Relaxed surfaces of MgPd2Al (P4/mmm)

Miller indices refer to the conventional cell with roughly a = 3.0 Å, c = 6.6 Å. A slab's termination, or an adsorbate's site, needn't be the most stable one. Unless it was free, the lattice is the bulk crystal's, which may come from another functional.

A (102) slab (7 Al, 7 Mg and 14 Pd atoms), relaxed in r2SCAN:
28
Lattice="3.0418 0 0 0 8.8924 0 0 0 27.8247" pbc="T T F"
Mg 0 4.795 7.106
Al 0 0.364 7.334
Pd 1.521 2.43 7.345
Pd 1.521 7.156 7.442
Pd 1.521 0.323 9.525
Mg 0 2.64 9.49
Pd 1.521 4.939 9.482
Al 0 7.085 9.469
Al 0 4.951 11.62
Pd 1.521 7.058 11.566
Mg 0 0.523 11.776
Pd 1.521 2.828 11.768
Pd 1.521 5.028 13.736
Al 0 2.934 13.912
Mg 0 7.38 13.912
Pd 1.521 0.839 14.089
Mg 0 5.345 16.048
Pd 1.521 3.04 16.057
Al 0 0.916 16.205
Pd 1.521 7.702 16.258
Pd 1.521 0.928 18.343
Mg 0 3.227 18.335
Pd 1.521 5.545 18.3
Al 0 7.675 18.356
Pd 1.521 7.604 20.383
Pd 1.521 3.437 20.48
Al 0 5.503 20.491
Mg 0 1.073 20.719

A (110) slab (7 Al, 7 Mg and 14 Pd atoms), relaxed in r2SCAN:
28
Lattice="4.3017 0 0 0 6.4858 0 0 0 27.2251" pbc="T T F"
Mg 2.151 0 7.016
Al 2.151 3.243 7.153
Pd 0 1.811 7.299
Pd 0 4.674 7.299
Mg 0 0 9.27
Pd 2.151 1.744 9.35
Pd 2.151 4.742 9.35
Al 0 3.243 9.356
Mg 2.151 0 11.467
Pd 0 1.746 11.47
Al 2.151 3.243 11.466
Pd 0 4.739 11.47
Mg 0 0 13.613
Pd 2.151 1.761 13.613
Al 0 3.243 13.613
Pd 2.151 4.725 13.613
Mg 2.151 0 15.758
Pd 0 1.746 15.755
Al 2.151 3.243 15.759
Pd 0 4.739 15.755
Pd 2.151 1.744 17.875
Al 0 3.243 17.87
Pd 2.151 4.742 17.875
Mg 0 0 17.955
Pd 0 1.811 19.926
Pd 0 4.674 19.926
Al 2.151 3.243 20.072
Mg 2.151 0 20.209

A (001) slab (4 Al, 4 Mg and 8 Pd atoms), relaxed in r2SCAN:
16
Lattice="3.0418 0 0 0 6.0835 0 0 0 27.2915" pbc="T T F"
Mg 0 0 7.335
Pd 1.521 1.533 8.915
Pd 1.521 4.551 8.915
Al 0 0 10.369
Al 0 3.042 10.36
Pd 1.521 1.518 11.857
Pd 1.521 4.565 11.857
Mg 0 0 13.648
Mg 0 3.042 13.643
Pd 1.521 1.524 15.434
Pd 1.521 4.56 15.434
Al 0 0 16.932
Al 0 3.042 16.923
Pd 1.521 1.509 18.376
Pd 1.521 4.574 18.376
Mg 0 3.042 19.956

A (103) slab (14 Al, 14 Mg and 28 Pd atoms), relaxed in r2SCAN:
56
Lattice="3.0418 0 0 0 22.3907 0 0 0 26.6552" pbc="T T F"
Mg 0 0.357 7.139
Pd 1.521 2.466 7.748
Pd 1.521 13.495 7.868
Al 0 4.509 8.105
Al 0 15.505 8.221
Pd 1.521 6.476 8.586
Pd 1.521 17.497 8.644
Mg 0 8.754 8.754
Mg 0 19.796 8.768
Pd 1.521 22.089 9.295
Pd 1.521 10.922 9.486
Al 0 1.873 9.72
Al 0 12.987 9.808
Pd 1.521 3.948 10.211
Pd 1.521 15.067 10.349
Mg 0 6.225 10.741
Mg 0 17.37 10.815
Pd 1.521 8.468 11.194
Pd 1.521 19.647 11.17
Al 0 21.744 11.414
Al 0 10.571 11.517
Pd 1.521 1.442 11.743
Pd 1.521 12.65 11.912
Mg 0 3.746 12.452
Mg 0 14.94 12.596
Pd 1.521 6.03 13.046
Pd 1.521 17.219 13.135
Al 0 8.115 13.328
Al 0 19.311 13.328
Pd 1.521 21.402 13.52
Pd 1.521 10.2 13.609
Mg 0 1.29 14.059
Mg 0 12.485 14.203
Pd 1.521 3.581 14.743
Pd 1.521 14.789 14.912
Al 0 5.66 15.138
Al 0 16.877 15.241
Pd 1.521 7.763 15.461
Pd 1.521 18.975 15.486
Mg 0 21.252 15.84
Mg 0 10.006 15.914
Pd 1.521 1.164 16.306
Pd 1.521 12.283 16.444
Al 0 3.244 16.847
Al 0 14.357 16.935
Pd 1.521 5.308 17.169
Pd 1.521 16.532 17.36
Mg 0 7.477 17.901
Mg 0 18.825 17.888
Pd 1.521 21.125 18.011
Pd 1.521 9.755 18.069
Al 0 0.726 18.434
Al 0 11.721 18.55
Pd 1.521 2.736 18.787
Pd 1.521 13.765 18.908
Mg 0 15.874 19.517
